Relaxed crystal structures

Sr3MgZn7 (Cmcm), relaxed in r2SCAN:
{"group": "Cmcm", "cell": {"a": 4.286, "b": 20.47, "c": 12.47}, "sites": [["Sr", "4c", 0, 0.2432, 0.25], ["Sr", "8f", 0, 0.1065, 0.5523], ["Mg", "4c", 0, 0.0477, 0.25], ["Zn", "4c", 0, 0.438, 0.25], ["Zn", "8f", 0, 0.2723, 0.5321], ["Zn", "8f", 0, 0.3691, 0.652], ["Zn", "8f", 0, 0.4839, 0.5964]]}

Sr2Zn2As3 (C2/m), relaxed in r2SCAN:
{"group": "C2/m", "cell": {"a": 16.28, "b": 4.28, "c": 11.967, "beta": 126.31}, "sites": [["Sr", "4i", 0.1069, 0, 0.4505], ["Sr", "4i", 0.2337, 0, 0.8369], ["Zn", "4i", 0.0879, 0, 0.1493], ["Zn", "4i", 0.4618, 0, 0.187], ["As", "4i", 0.109, 0, 0.9563], ["As", "4i", 0.3498, 0, 0.7059], ["As", "4i", 0.4252, 0, 0.3751]]}

SrMg2Bi2 (P-3m1), relaxed in r2SCANh:
{"group": "P-3m1", "cell": {"a": 4.809, "c": 7.987}, "sites": [["Sr", "1a", 0, 0, 0], ["Mg", "2d", "1/3", "2/3", 0.3745], ["Bi", "2d", "1/3", "2/3", 0.7453]]}

MgAg5Zn4 (P4/mmm), relaxed in r2SCAN:
{"group": "P4/mmm", "cell": {"a": 3.143, "c": 16.189}, "sites": [["Mg", "1a", 0, 0, 0], ["Ag", "1d", 0.5, 0.5, 0.5], ["Ag", "2h", 0.5, 0.5, 0.1121], ["Ag", "2h", 0.5, 0.5, 0.3054], ["Zn", "2g", 0, 0, 0.2082], ["Zn", "2g", 0, 0, 0.4024]]}

MgZnTe2 (P-4m2), relaxed in r2SCAN:
{"group": "P-4m2", "cell": {"a": 4.433, "c": 6.34}, "sites": [["Mg", "1a", 0, 0, 0], ["Zn", "1c", 0.5, 0.5, 0.5], ["Te", "2g", 0, 0.5, 0.265]]}
